Relaxed structures from a DFT study of the Σ35 (513)[11-2] symmetric tilt grain boundary in rock-salt ZrN

They can include metastable forms and reference structures, such as a clean host or a free molecule. Learned potentials proposed many of the starting structures, and made any amorphous part.

One form of the boundary (32 N and 32 Zr atoms), relaxed in r2SCAN:
64
Lattice="5.6165 0 0 -0.9361 5.538 0 0 0 26.0201" pbc="T T T"
N 2.455 1.414 0.185
Zr 3.405 3.463 0.565
N 5.252 0.002 0.941
Zr 0.606 2.052 1.361
N 1.516 4.109 1.756
Zr 3.394 0.609 2.165
N 4.309 2.695 2.499
Zr -0.398 4.768 2.886
N 1.559 1.234 3.357
Zr 2.419 3.315 3.78
N 3.376 5.343 4.099
Zr 5.26 1.889 4.377
N 0.581 3.982 4.639
Zr 2.543 0.512 5.269
N 3.447 2.457 5.886
Zr 4.456 4.424 5.923
N 0.363 3.693 7.287
Zr 5.122 1.687 7.498
N 3.238 5.178 7.737
Zr 2.252 3.191 7.997
N 1.291 1.131 8.622
Zr -0.528 4.578 8.988
N 4.077 2.524 9.287
Zr 3.142 0.477 9.648
N 1.339 3.937 10.075
Zr 0.344 1.918 10.517
N 4.093 5.396 10.886
Zr 3.173 3.31 11.236
N 2.243 1.266 11.646
Zr 0.366 4.767 12.059
N 5.017 2.71 12.453
Zr 4.111 0.63 12.804
N 2.226 4.124 13.195
Zr 1.275 2.075 13.575
N -0.572 5.536 13.951
Zr 4.075 3.486 14.371
N 3.165 1.429 14.766
Zr 1.287 4.929 15.175
N 0.371 2.843 15.509
Zr 5.078 0.77 15.896
N 3.121 4.304 16.367
Zr 2.261 2.223 16.79
N 1.304 0.195 17.109
Zr -0.58 3.649 17.387
N 4.099 1.556 17.649
Zr 2.137 5.026 18.279
Zr 0.224 1.114 18.933
N 1.234 3.081 18.896
N 4.317 1.845 20.297
Zr -0.441 3.851 20.508
N 1.442 0.36 20.747
Zr 2.428 2.347 21.007
N 3.39 4.407 21.632
Zr 5.209 0.96 21.998
N 0.603 3.014 22.297
Zr 1.538 5.061 22.658
N 3.341 1.601 23.086
Zr 4.336 3.62 23.527
N 0.587 0.142 23.896
Zr 1.508 2.228 24.246
N 2.437 4.272 24.656
Zr 4.315 0.771 25.069
N -0.337 2.828 25.463
Zr 0.569 4.908 25.814

One form of the boundary (32 N and 32 Zr atoms), relaxed in r2SCAN:
64
Lattice="5.6165 0 0 -0.9361 5.538 0 0 0 25.8451" pbc="T T T"
N 5.153 1.341 0.145
Zr 0.494 3.383 0.542
N 1.389 5.471 0.911
Zr 3.275 1.989 1.276
N 4.24 4.01 1.714
Zr 0.451 0.542 2.151
N 1.398 2.6 2.477
Zr 2.349 4.669 2.824
N 4.241 1.186 3.222
Zr -0.456 3.227 3.745
N 0.462 5.268 4.104
Zr 2.413 1.754 4.287
N 3.345 3.894 4.547
Zr 5.458 0.212 5.832
N 0.655 2.329 5.832
Zr 1.656 4.35 5.832
N 3.345 3.894 7.117
Zr 2.413 1.754 7.376
N 0.462 5.268 7.559
Zr -0.456 3.227 7.919
N 4.241 1.186 8.441
Zr 2.349 4.669 8.839
N 1.398 2.6 9.186
Zr 0.451 0.542 9.512
N 4.24 4.01 9.949
Zr 3.275 1.989 10.387
N 1.389 5.471 10.752
Zr 0.494 3.383 11.121
N 5.153 1.341 11.519
Zr 3.273 4.836 11.916
N 2.34 2.769 12.293
Zr 1.408 0.702 12.669
N -0.473 4.197 13.067
Zr 4.187 2.155 13.464
N 3.292 0.067 13.834
Zr 1.405 3.549 14.199
N 0.44 1.528 14.637
Zr 4.229 4.996 15.074
N 3.282 2.938 15.399
Zr 2.332 0.869 15.746
N 0.439 4.352 16.145
Zr 5.136 2.311 16.667
N 4.218 0.27 17.027
Zr 2.267 3.784 17.21
N 1.336 1.644 17.469
Zr 3.025 1.188 18.754
N 4.025 3.209 18.754
Zr -0.777 5.326 18.754
N 1.336 1.644 20.039
Zr 2.267 3.784 20.299
N 4.218 0.27 20.482
Zr 5.136 2.311 20.841
N 0.439 4.352 21.363
Zr 2.332 0.869 21.762
N 3.282 2.938 22.109
Zr 4.229 4.996 22.434
N 0.44 1.528 22.871
Zr 1.405 3.549 23.309
N 3.292 0.067 23.675
Zr 4.187 2.155 24.044
N -0.473 4.197 24.441
Zr 1.408 0.702 24.839
N 2.34 2.769 25.215
Zr 3.273 4.836 25.592

One form of the boundary (32 N and 32 Zr atoms), relaxed in r2SCAN:
64
Lattice="5.6165 0 0 -0.9361 5.538 0 0 0 25.8447" pbc="T T T"
Zr 0.465 4.836 0.135
N 2.345 1.341 0.532
Zr 3.302 3.383 0.93
N 4.197 5.471 1.299
Zr 0.467 1.989 1.664
N 1.432 4.01 2.102
Zr 3.26 0.542 2.539
N 4.206 2.6 2.865
Zr -0.459 4.669 3.212
N 1.433 1.186 3.61
Zr 2.352 3.227 4.132
N 3.271 5.268 4.492
Zr 5.221 1.754 4.675
N 0.537 3.894 4.934
Zr 2.649 0.212 6.219
N 3.463 2.329 6.219
Zr 4.464 4.35 6.219
N 0.537 3.894 7.504
Zr 5.221 1.754 7.764
N 3.271 5.268 7.947
Zr 2.352 3.227 8.306
N 1.433 1.186 8.828
Zr -0.459 4.669 9.227
N 4.206 2.6 9.574
Zr 3.26 0.542 9.899
N 1.432 4.01 10.336
Zr 0.467 1.989 10.774
N 4.197 5.471 11.14
Zr 3.302 3.383 11.509
N 2.345 1.341 11.906
Zr 0.465 4.836 12.304
N -0.468 2.769 12.68
Zr 4.216 0.702 13.057
N 2.335 4.197 13.455
Zr 1.379 2.155 13.852
N 0.483 0.067 14.221
Zr 4.213 3.549 14.587
N 3.249 1.528 15.025
Zr 1.421 4.996 15.462
N 0.474 2.938 15.787
Zr 5.14 0.869 16.134
N 3.248 4.352 16.533
Zr 2.328 2.311 17.055
N 1.41 0.27 17.414
Zr -0.541 3.784 17.597
N 4.144 1.644 17.857
Zr 0.216 1.188 19.142
N 1.217 3.209 19.142
Zr 2.031 5.326 19.142
N 4.144 1.644 20.427
Zr -0.541 3.784 20.686
N 1.41 0.27 20.869
Zr 2.328 2.311 21.229
N 3.248 4.352 21.751
Zr 5.14 0.869 22.149
N 0.474 2.938 22.496
Zr 1.421 4.996 22.822
N 3.249 1.528 23.259
Zr 4.213 3.549 23.697
N 0.483 0.067 24.062
Zr 1.379 2.155 24.431
N 2.335 4.197 24.828
Zr 4.216 0.702 25.226
N -0.468 2.769 25.603

One form of the boundary (64 N and 64 Zr atoms), relaxed in r2SCAN:
128
Lattice="6.5526 -5.538 0 4.6805 5.538 0 0 0 26.3115" pbc="T T T"
N 3.288 0.088 0.213
N 8.912 0.061 0.226
Zr 5.156 -3.408 0.591
Zr 4.191 2.169 0.56
N 6.094 -1.35 0.974
N 5.15 4.195 0.968
Zr 1.407 0.709 1.358
Zr 7.015 0.713 1.37
N 8.866 -2.749 1.707
N 3.304 -2.789 1.807
Zr 9.834 -0.713 2.144
Zr 4.209 -0.709 2.156
N 6.075 -4.188 2.54
N 5.147 1.343 2.545
Zr 7.014 -2.13 2.923
Zr 6.106 3.369 2.954
N 2.329 -0.088 3.301
N 7.938 -0.061 3.288
Zr 3.254 2.001 3.636
Zr 4.209 -3.549 3.753
N 5.16 -1.512 4.101
N 4.254 4.026 4.095
Zr 0.48 0.562 4.477
Zr 6.058 0.518 4.571
N 7.946 -2.915 4.833
N 7.004 2.592 4.866
Zr 8.91 -0.873 5.203
Zr 3.265 -0.842 5.205
N 4.204 1.217 5.495
N 5.187 -4.365 5.687
Zr 5.12 3.237 6.009
Zr 6.18 -2.264 6.07
N 1.43 -0.277 6.458
N 7.016 -0.274 6.517
Zr 2.438 1.798 6.712
Zr 7.914 1.69 6.78
N 3.311 3.891 7.073
Zr 6.183 -5.018 7.574
N 7.229 -3.137 8.143
Zr 8.162 -1.096 8.28
N 3.414 0.885 8.277
Zr 2.546 -1.096 8.39
N 9.031 0.885 8.393
N 6.293 2.401 8.526
Zr 5.247 0.52 9.096
N 4.247 -1.647 9.597
Zr 2.297 1.69 9.89
Zr 8.054 1.798 9.958
N 1.4 -0.274 10.153
N 7.046 -0.277 10.212
Zr 5.244 3.274 10.6
Zr 6.056 -2.301 10.66
N 4.251 1.173 10.982
N 5.14 -4.321 11.175
Zr 3.293 -0.873 11.467
Zr 8.881 -0.842 11.464
N 7.94 -2.946 11.803
N 7.01 2.623 11.837
Zr 0.441 0.518 12.099
Zr 6.097 0.562 12.193
N 5.19 -1.512 12.574
N 4.224 4.026 12.569
Zr 3.273 1.989 12.917
Zr 4.19 -3.537 13.034
N 2.321 -0.061 13.382
N 7.945 -0.088 13.368
Zr 7.042 -2.169 13.715
Zr 6.077 3.408 13.746
N 6.083 -4.195 14.124
N 5.139 1.35 14.129
Zr 4.218 -0.713 14.525
Zr 9.826 -0.709 14.514
N 2.368 2.749 14.863
N 7.929 2.789 14.963
Zr 1.399 0.713 15.3
Zr 7.024 0.709 15.311
N 6.086 -1.343 15.701
N 5.158 4.188 15.696
Zr 5.127 -3.369 16.11
Zr 4.22 2.13 16.079
N 3.295 0.061 16.444
N 8.904 0.088 16.457
Zr 7.979 -2.001 16.792
Zr 7.024 3.549 16.909
N 6.979 -4.026 17.251
N 6.073 1.512 17.257
Zr 10.753 -0.562 17.632
Zr 5.175 -0.518 17.727
N 4.229 -2.592 18.022
N 3.287 2.915 17.989
Zr 7.968 0.842 18.361
Zr 2.324 0.873 18.358
N 7.029 -1.217 18.65
N 6.046 4.365 18.843
Zr 6.113 -3.237 19.165
Zr 5.053 2.264 19.226
N 9.803 0.277 19.613
N 4.217 0.274 19.673
Zr 8.795 -1.798 19.868
Zr 3.319 -1.69 19.936
N 7.922 -3.891 20.228
Zr 5.05 5.018 20.729
N 4.004 3.137 21.299
N 7.819 -0.885 21.433
Zr 3.071 1.096 21.435
N 2.202 -0.885 21.549
Zr 8.687 1.096 21.546
N 4.94 -2.401 21.682
Zr 5.986 -0.52 22.252
N 6.986 1.647 22.753
Zr 8.936 -1.69 23.045
Zr 3.179 -1.798 23.113
N 9.833 0.274 23.308
N 4.187 0.277 23.368
Zr 5.989 -3.274 23.756
Zr 5.177 2.301 23.816
N 6.982 -1.173 24.138
N 6.093 4.321 24.331
Zr 2.352 0.842 24.62
Zr 7.94 0.873 24.623
N 4.224 -2.623 24.992
N 3.293 2.946 24.959
Zr 5.136 -0.562 25.349
Zr 10.792 -0.518 25.254
N 7.009 -4.026 25.725
N 6.043 1.512 25.73
Zr 7.96 -1.989 26.073
Zr 7.043 3.537 26.19

One form of the boundary (64 N and 64 Zr atoms), relaxed in r2SCAN:
128
Lattice="5.6165 0 0 -1.8722 11.076 0 0 0 26.2905" pbc="T T T"
N -0.468 4.185 0.222
N -1.397 9.735 0.219
Zr 1.399 0.712 0.609
Zr 0.463 6.253 0.61
N 2.34 2.769 1.006
N 1.404 8.307 1.006
Zr 3.281 4.826 1.404
Zr 2.345 10.361 1.403
N 5.148 1.353 1.791
N 4.205 6.878 1.794
Zr 0.468 3.406 2.199
Zr -0.451 8.912 2.176
N 0.472 11.003 2.516
N 1.377 5.465 2.556
Zr 2.305 7.528 2.903
Zr 3.296 1.996 2.973
N 4.247 4.033 3.356
N 3.299 9.55 3.352
Zr 0.503 0.539 3.739
Zr -0.508 6.075 3.808
N 1.396 2.627 4.078
N 0.447 8.136 4.112
Zr 2.374 4.698 4.433
Zr 1.383 10.197 4.476
N 3.223 6.763 4.781
N 4.304 1.159 4.907
Zr -0.328 3.295 5.315
Zr 4.135 8.76 5.276
N 0.478 5.284 5.729
N -0.44 10.762 5.735
Zr 2.401 1.744 5.946
Zr 1.399 7.287 6.018
N 2.349 9.412 6.323
Zr 5.247 0.509 6.825
N 0.674 2.403 7.387
N 2.478 6.432 7.539
N 3.414 0.894 7.619
Zr 1.609 4.453 7.595
Zr 0.673 9.991 7.562
N -0.262 7.941 7.771
Zr 4.311 6.047 8.333
N 3.285 3.874 8.835
Zr 2.335 1.749 9.14
Zr 1.465 7.282 9.211
N 0.496 5.224 9.423
N -0.458 10.822 9.428
Zr -1.264 8.833 9.842
Zr 5.071 3.222 9.881
N 3.368 6.697 10.251
N 4.159 1.225 10.377
Zr 2.319 4.659 10.681
Zr 1.438 10.236 10.724
N 1.383 2.598 11.046
N 0.46 8.165 11.08
Zr 0.428 0.537 11.35
Zr -0.433 6.077 11.419
N 4.235 4.012 11.806
N 3.311 9.571 11.801
Zr 2.36 7.534 12.184
Zr 3.241 1.99 12.255
N 1.408 5.465 12.642
N 0.441 11.003 12.602
Zr 0.485 3.374 12.981
Zr -0.468 8.944 12.958
N 5.141 1.34 13.364
N 4.212 6.891 13.367
Zr 3.281 4.823 13.755
Zr 2.345 10.364 13.754
N 2.34 2.769 14.151
N 1.404 8.307 14.151
Zr 1.399 0.715 14.548
Zr 0.463 6.25 14.549
N -0.461 4.197 14.939
N -1.404 9.723 14.936
Zr 4.195 2.164 15.321
Zr 3.276 7.67 15.345
N 3.273 0.073 15.661
N 2.368 5.611 15.701
Zr 1.439 3.548 16.048
Zr 0.448 9.08 16.118
N 0.446 1.526 16.497
N -0.503 7.043 16.502
Zr 3.241 10.537 16.884
Zr 4.253 5.001 16.953
N 2.348 8.449 17.223
N 3.298 2.94 17.257
Zr 2.362 0.879 17.621
Zr 1.37 6.378 17.579
N 0.521 4.313 17.926
N -0.559 9.917 18.052
Zr -0.391 2.316 18.422
Zr 4.072 7.781 18.46
N 4.184 0.314 18.88
N 3.267 5.792 18.874
Zr 1.344 9.332 19.092
Zr 2.346 3.789 19.163
N 1.395 1.664 19.468
Zr -1.503 10.567 19.97
N 3.07 8.673 20.532
Zr 3.072 1.085 20.707
N 1.266 4.644 20.684
Zr 2.135 6.623 20.741
N 0.33 10.182 20.764
N 4.007 3.135 20.916
Zr -0.567 5.029 21.478
N 0.459 7.202 21.98
Zr 1.41 9.327 22.285
Zr 2.28 3.794 22.357
N 4.203 0.254 22.574
N 3.248 5.852 22.568
Zr 5.008 2.243 22.988
Zr -1.327 7.854 23.027
N 0.377 4.379 23.396
N -0.415 9.851 23.522
Zr 1.425 6.417 23.827
Zr 2.307 0.84 23.869
N 3.284 2.911 24.225
N 2.362 8.478 24.191
Zr 3.317 10.539 24.495
Zr 4.177 4.999 24.564
N 0.433 1.505 24.946
N -0.49 7.064 24.951
Zr 1.384 3.542 25.33
Zr 0.503 9.086 25.4
N 3.304 0.073 25.747
N 2.337 5.611 25.787
Zr 4.212 2.132 26.103
Zr 3.259 7.702 26.127

The cleaved cell (32 N and 32 Zr atoms, net moment 1.6 μB), relaxed in r2SCAN:
64
Lattice="5.6165 0 0 -0.9361 5.538 0 0 0 38.8451" pbc="T T F"
Zr 1.44 4.358 7.125
N 0.555 2.484 7.478
Zr 5.221 0.51 7.805
N 3.223 3.916 8.13
Zr 2.332 1.853 8.575
N 0.462 5.284 8.859
Zr 5.053 3.289 9.226
N 4.258 1.186 9.674
Zr 2.303 4.702 10.084
N 1.414 2.611 10.46
Zr 0.498 0.536 10.803
N 4.214 4.041 11.244
Zr 3.321 1.976 11.63
N 1.407 5.476 12.036
Zr 0.508 3.4 12.425
N 5.175 1.347 12.792
Zr 3.281 4.835 13.18
N 2.372 2.766 13.54
Zr 1.41 0.718 13.939
N -0.465 4.202 14.342
Zr 4.193 2.164 14.753
N 3.299 0.072 15.099
Zr 1.427 3.547 15.476
N 0.454 1.53 15.904
Zr 4.262 4.993 16.33
N 3.304 2.941 16.683
Zr 2.345 0.875 17.018
N 0.448 4.356 17.43
Zr 5.149 2.315 17.949
N 4.235 0.269 18.294
Zr 2.276 3.785 18.471
N 1.355 1.65 18.74
Zr 3.046 1.178 20.043
N 4.045 3.2 20.001
Zr -0.76 5.307 20.015
N 1.365 1.638 21.31
Zr 2.301 3.774 21.562
N 4.251 0.259 21.746
Zr 5.175 2.291 22.143
N 0.47 4.338 22.645
Zr 2.353 0.845 23.032
N 3.304 2.926 23.391
Zr 4.245 4.991 23.691
N 0.469 1.512 24.147
Zr 1.433 3.538 24.586
N 3.324 0.05 24.963
Zr 4.227 2.136 25.328
N -0.444 4.18 25.718
Zr 1.421 0.686 26.084
N 2.365 2.758 26.475
Zr 3.308 4.826 26.889
N 5.18 1.341 27.243
Zr 0.528 3.362 27.697
N 1.419 5.443 28.055
Zr 3.287 1.963 28.378
N 4.262 4.012 28.863
Zr 0.448 0.555 29.233
N 1.44 2.581 29.646
Zr 2.394 4.619 30.125
N 4.145 1.176 30.307
Zr -0.487 3.377 30.79
N 0.562 5.28 30.995
Zr 2.415 1.755 31.367
N 3.327 3.588 31.72
